Relaxed surfaces of SrAg2 (Imma)

Miller indices refer to the conventional cell with roughly a = 4.8 Å, b = 7.7 Å, c = 8.2 Å. A slab's termination, or an adsorbate's site, needn't be the most stable one. Unless it was free, the lattice is the bulk crystal's, which may come from another functional.

A (121) slab (20 Ag and 10 Sr atoms), relaxed in r2SCAN+rVV10:
30
Lattice="6.0831 0 0 -2.4773 8.7748 0 0 0 28.1583" pbc="T T F"
Ag 0.748 0.92 7.969
Sr -0.179 6.769 8.321
Sr 3.728 2.043 8.529
Ag 2.941 5.195 8.461
Ag 0.716 3.586 8.668
Ag 2.874 7.803 9.255
Ag 4.828 4.39 10.47
Ag 0.987 8.595 11.077
Sr 0.468 1.451 11.166
Sr 1.774 5.378 11.422
Ag -1.291 7.019 11.406
Ag 3.54 2.435 12.015
Ag 2.899 7.813 13.294
Ag 1.666 3.185 13.939
Sr 4.685 4.866 13.962
Ag 5.394 1.67 14.219
Sr -0.102 8.765 14.196
Ag 1.684 5.817 14.864
Ag 3.52 2.42 16.143
Sr 2.809 8.252 16.736
Ag -0.209 6.612 16.752
Sr 0.509 3.404 16.992
Ag 3.596 5.036 17.081
Ag 2.232 0.466 17.688
Ag 1.709 5.827 18.904
Ag 0.261 1.27 19.49
Sr 3.333 2.812 19.63
Ag 1.642 8.435 19.697
Sr -1.321 6.861 19.837
Ag 0.229 3.936 20.189

A (011) slab (12 Ag and 6 Sr atoms), relaxed in r2SCAN+rVV10:
18
Lattice="4.8026 0 0 2.4013 5.5891 0 0 0 29.8445" pbc="T T F"
Sr 2.401 3.686 7.665
Ag 2.401 0.305 7.979
Ag 4.803 1.41 8.641
Ag 4.803 3.849 9.94
Ag 2.401 4.914 10.889
Sr 2.401 1.583 10.985
Ag 4.803 0.685 13.346
Sr 4.803 4.026 13.269
Ag 2.401 1.726 14.328
Ag 2.401 4.261 15.517
Ag 4.803 5.303 16.498
Sr 4.803 1.962 16.576
Sr 2.401 4.405 18.86
Ag 2.401 1.074 18.956
Ag 4.803 2.139 19.904
Ag 4.803 4.578 21.204
Ag 4.803 0.094 21.866
Sr 2.401 2.302 22.179

A (112) slab (20 Ag and 10 Sr atoms), relaxed in r2SCAN+rVV10:
30
Lattice="6.0831 0 0 -2.873 8.534 0 0 0 28.4873" pbc="T T F"
Ag 5.012 2.645 7.862
Sr 0.78 8.233 8.051
Ag 0.746 4.67 8.184
Ag 0.627 0.583 8.837
Sr 3.753 5.672 8.962
Ag 2.523 2.612 9.165
Ag 0.673 6.013 10.571
Sr -0.477 2.904 10.92
Ag 2.59 7.949 11.03
Ag 2.541 3.936 11.664
Sr 2.403 0.475 11.824
Ag -1.652 5.93 12.133
Ag 5.45 0.757 13.469
Sr 1.405 6.227 13.761
Ag 1.274 2.763 13.9
Ag -1.669 7.26 14.587
Sr 4.283 3.796 14.726
Ag 3.11 0.732 15.018
Ag 1.256 4.093 16.355
Sr 0.074 1.014 16.663
Ag 3.147 6.087 16.823
Ag 3.097 2.074 17.458
Sr 0.081 7.118 17.567
Ag -1.068 4.01 17.916
Ag 3.165 7.411 19.322
Sr 1.934 4.351 19.526
Ag 1.85 0.905 19.65
Ag -1.141 5.353 20.303
Sr 4.907 1.79 20.437
Ag 0.676 7.377 20.625

A (132) slab (24 Ag and 12 Sr atoms), relaxed in r2SCAN+rVV10:
36
Lattice="6.0831 0 0 1.71 12.5007 0 0 0 26.5813" pbc="T T F"
Sr 1.789 2.641 7.761
Ag 4.888 1.077 8.131
Ag 4.856 3.75 8.534
Ag 4.333 9.355 8.678
Ag 4.348 12.107 8.741
Sr 7.343 10.567 8.967
Sr 5.907 6.6 9.611
Ag 2.902 5.012 9.98
Ag 0.676 0.776 10.327
Ag 2.887 7.743 10.358
Ag 0.654 3.563 10.672
Sr 3.713 1.933 11.037
Sr 4.089 10.575 11.671
Ag 7.087 8.968 11.93
Ag 4.798 4.744 12.298
Ag 7.18 11.723 12.282
Ag 4.79 7.509 12.589
Sr 1.771 5.894 12.956
Sr 0.52 2.005 13.625
Ag 3.584 0.39 13.992
Ag 3.577 3.155 14.284
Ag 2.905 8.677 14.299
Ag 2.998 11.432 14.651
Sr 5.995 9.825 14.911
Sr 4.662 5.966 15.545
Ag 1.638 4.336 15.909
Ag 5.488 0.156 16.224
Ag 1.616 7.123 16.254
Ag 5.473 2.887 16.602
Sr 2.468 1.298 16.971
Sr 2.741 9.833 17.614
Ag 5.736 8.292 17.841
Ag 5.752 11.045 17.903
Ag 3.519 4.149 18.047
Ag 3.487 6.822 18.45
Sr 6.585 5.258 18.821

A (103) slab (20 Ag and 10 Sr atoms), relaxed in r2SCAN+rVV10:
30
Lattice="7.617 0 0 -3.8085 8.2843 0 0 0 25.5333" pbc="T T F"
Sr 5.713 2.35 7.808
Ag 0.503 7.572 8.025
Ag 3.306 7.572 8.025
Ag 0.483 4.783 8.063
Ag 3.325 4.783 8.063
Sr 1.904 1.831 8.484
Sr -1.904 6.358 9.93
Ag 4.206 0.671 10.418
Ag 7.219 0.671 10.418
Ag -0.393 3.466 10.394
Ag 4.202 3.466 10.394
Sr 1.904 6.008 10.705
Sr 1.904 2.26 12.525
Ag -3.353 7.614 12.717
Ag -0.455 7.614 12.717
Ag -0.455 4.847 12.817
Ag 4.264 4.847 12.817
Sr 5.713 1.916 13.008
Sr 1.904 6.452 14.828
Ag 0.393 0.71 15.14
Ag 3.415 0.71 15.14
Ag 0.398 3.505 15.115
Ag 3.411 3.505 15.115
Sr -1.904 6.103 15.603
Sr 5.713 2.345 17.05
Ag 0.503 4.888 17.509
Ag 3.306 4.888 17.509
Ag 0.483 7.678 17.47
Ag 3.325 7.678 17.47
Sr 1.904 1.826 17.725

A (134) slab (28 Ag and 14 Sr atoms), relaxed in r2SCAN+rVV10:
42
Lattice="6.0831 0 0 0.9186 16.2713 0 0 0 26.5237" pbc="T T F"
Ag 6.209 3.234 7.965
Sr 3.092 4.618 8.114
Ag 4.303 1.349 8.165
Ag 6.116 5.544 9.406
Ag 2.002 7.442 9.408
Sr 3.937 14.935 9.361
Ag 1.957 1.804 9.501
Sr 4.989 8.828 9.543
Ag 0.918 16.097 9.787
Ag 3.897 11.707 10.748
Sr 5.011 2.748 10.94
Ag 3.878 6.004 10.966
Ag 1.984 9.699 10.957
Sr 0.831 12.926 11.111
Ag 1.954 3.987 11.267
Ag 5.785 15.798 12.267
Sr 0.814 6.875 12.382
Ag 5.737 10.174 12.427
Ag 3.876 13.819 12.512
Sr 1.803 0.789 12.649
Ag 3.828 8.154 12.741
Ag 0.697 3.661 13.783
Sr 2.721 11.026 13.875
Ag 1.567 14.268 14.011
Ag 4.871 1.642 14.097
Sr 3.711 4.941 14.141
Ag 5.741 12.289 14.257
Ag 2.57 7.828 15.256
Sr 4.612 15.16 15.413
Ag 2.541 2.117 15.567
Ag 0.646 5.811 15.558
Sr 5.597 9.068 15.584
Ag 0.628 0.108 15.776
Ag 4.525 11.99 16.737
Sr 5.618 2.987 16.98
Ag 2.568 10.011 17.022
Ag 2.523 4.373 17.115
Ag 4.491 6.271 17.118
Sr 1.506 13.152 17.162
Sr 1.433 7.197 18.41
Ag 6.305 10.466 18.359
Ag 4.399 8.582 18.559

A (211) slab (20 Ag and 10 Sr atoms), relaxed in r2SCAN+rVV10:
30
Lattice="6.0831 0 0 -0.7328 11.1542 0 0 0 25.525" pbc="T T F"
Sr 1.784 1.506 7.809
Ag 1.795 4.894 7.778
Ag 2.492 9.648 8.294
Ag 3.465 7.083 8.546
Ag 4.943 0.613 8.976
Sr 4.73 3.933 9.049
Sr 0.531 7.267 9.815
Ag 0.44 10.515 10.003
Ag 1.697 3.915 10.329
Ag 3.038 1.523 10.822
Ag 3.594 6.15 11.142
Sr 3.475 9.451 11.243
Sr 0.015 1.557 12.143
Ag -0.175 4.92 12.106
Ag 0.458 9.5 12.581
Ag 1.682 7.044 12.944
Ag 3.048 0.47 13.419
Sr 2.858 3.833 13.382
Sr 4.748 7.093 14.282
Ag 4.629 10.394 14.383
Ag -0.165 3.867 14.703
Ag 1.176 1.475 15.196
Ag 1.7 6.03 15.522
Sr 1.609 9.278 15.71
Sr 4.227 1.457 16.476
Ag 4.013 4.777 16.549
Ag 4.758 9.461 16.979
Ag -0.352 6.897 17.231
Ag 1.078 0.496 17.747
Sr 1.089 3.884 17.716

A (100) slab (20 Ag and 10 Sr atoms), relaxed in r2SCAN+rVV10:
30
Lattice="7.617 0 0 0 8.1813 0 0 0 25.0051" pbc="T T F"
Ag 4.292 1.304 7.723
Ag 7.134 1.304 7.723
Ag 0.483 6.877 7.723
Ag 3.325 6.877 7.723
Sr 1.904 3.667 7.822
Sr 5.713 4.514 7.822
Sr 1.904 0.371 10.095
Ag 4.213 2.754 10.101
Ag 7.213 2.754 10.101
Ag 0.404 5.427 10.101
Ag 3.404 5.427 10.101
Sr 5.713 7.811 10.095
Ag 4.244 1.335 12.503
Ag 7.182 1.335 12.503
Sr 1.904 3.752 12.503
Sr 5.713 4.43 12.503
Ag 0.435 6.847 12.503
Ag 3.373 6.847 12.503
Sr 1.904 0.371 14.911
Ag 4.213 2.754 14.905
Ag 7.213 2.754 14.905
Ag 0.404 5.427 14.905
Ag 3.404 5.427 14.905
Sr 5.713 7.811 14.911
Sr 1.904 3.667 17.183
Sr 5.713 4.514 17.183
Ag 4.292 1.304 17.282
Ag 7.134 1.304 17.282
Ag 0.483 6.877 17.282
Ag 3.325 6.877 17.282

A (114) slab (24 Ag and 12 Sr atoms), relaxed in r2SCAN+rVV10:
36
Lattice="9.0046 0 0 -0.6206 9.0966 0 0 0 26.1128" pbc="T T F"
Sr 7.164 0.99 7.882
Ag 7.157 6.868 8.193
Ag 8.034 4.299 8.315
Ag 0.362 8.438 8.663
Ag 1.362 5.852 8.956
Sr 1.57 2.571 9.37
Sr 4.802 4.886 9.44
Ag 4.837 1.53 9.912
Ag 5.501 8.081 10.14
Ag 7.321 2.84 10.528
Ag 8.66 0.401 10.868
Sr 8.054 6.184 11.123
Sr 2.313 8.337 11.26
Ag 2.26 5.088 11.528
Ag 3.532 2.687 12.027
Ag 4.746 6.47 12.332
Ag 6.018 4.035 12.674
Sr 6.121 0.743 12.903
Sr 0.322 2.885 13.21
Ag -0.195 8.69 13.439
Ag 1.076 6.255 13.781
Ag 2.911 0.942 14.086
Ag 3.562 7.637 14.585
Sr 3.509 4.388 14.853
Sr 6.773 6.542 14.99
Ag 6.788 3.227 15.245
Ag 8.127 0.788 15.585
Ag 0.322 4.645 15.972
Ag 1.606 2.098 16.201
Sr 4.873 1.057 16.743
Sr 1.021 7.839 16.673
Ag 4.46 6.873 17.157
Ag 5.461 4.287 17.45
Ag 6.794 8.426 17.798
Ag 7.67 5.857 17.919
Sr 8.283 2.639 18.231

A (213) slab (24 Ag and 12 Sr atoms), relaxed in r2SCAN+rVV10:
36
Lattice="6.0831 0 0 -1.5587 14.0264 0 0 0 25.7627" pbc="T T F"
Ag 0.119 7.972 7.76
Ag 1.875 5.822 8.393
Sr 0.163 11.445 8.37
Ag 3.094 0.321 8.756
Sr 3.121 8.794 8.758
Ag 3.242 12.135 9.31
Ag 4.963 2.147 9.546
Sr 5.045 5.633 9.993
Ag -0.908 14.021 10.076
Sr 1.898 3.069 10.415
Ag 0.047 8.757 10.385
Ag 1.981 6.444 11.065
Ag 1.98 10.548 11.22
Sr 2.14 13.979 11.817
Ag 3.828 8.342 11.883
Ag 4.876 3.046 12.145
Sr -1.063 11.422 12.257
Ag 0.628 0.804 12.779
Ag 0.687 4.871 12.984
Sr 0.819 8.279 13.505
Ag 2.522 2.628 13.618
Sr 3.699 5.722 13.946
Ag 2.011 11.359 13.879
Ag 3.859 9.153 14.543
Ag 3.858 13.257 14.697
Sr 5.499 2.606 15.347
Ag -0.292 10.944 15.377
Ag 0.664 5.68 15.687
Sr 2.353 0.042 15.77
Ag 2.434 3.527 16.217
Ag 2.597 7.566 16.453
Ag 4.303 5.354 17.006
Sr 2.718 10.907 17.004
Sr -0.408 8.256 17.393
Ag 3.964 13.879 17.37
Ag -0.364 11.729 18.002

A (123) slab (24 Ag and 12 Sr atoms), relaxed in r2SCAN+rVV10:
36
Lattice="6.0831 0 0 -0.9772 12.2197 0 0 0 27.0687" pbc="T T F"
Ag 4.325 2.471 7.895
Ag 0.131 4.387 7.939
Sr 3.113 5.76 8.231
Sr 2.056 11.859 8.762
Ag 0.012 0.746 9.316
Ag 1.966 2.749 9.254
Ag 0.089 6.465 9.704
Ag 2.013 8.47 9.748
Sr 5.029 9.64 10.257
Sr 5.004 3.511 10.812
Ag 3.845 6.738 11.246
Ag 1.949 4.69 11.281
Ag 4.851 0.134 11.72
Ag 1.97 10.344 11.757
Sr 1.798 1.328 12.267
Sr 0.822 7.388 12.786
Ag 3.824 8.605 13.327
Ag -0.353 10.651 13.284
Ag 0.7 4.055 13.742
Ag 4.877 2.008 13.784
Sr 3.703 5.272 14.283
Sr 2.727 11.332 14.801
Ag 0.65 0.306 15.348
Ag 2.554 2.316 15.311
Ag 0.68 5.922 15.823
Ag 2.575 7.97 15.787
Sr -0.48 9.149 16.257
Sr 5.579 3.019 16.812
Ag 2.512 4.19 17.321
Ag 4.435 6.195 17.364
Ag 2.559 9.911 17.815
Ag 4.513 11.914 17.753
Sr 2.469 0.801 18.306
Sr 1.412 6.9 18.838
Ag 4.393 8.273 19.129
Ag 0.199 10.189 19.173
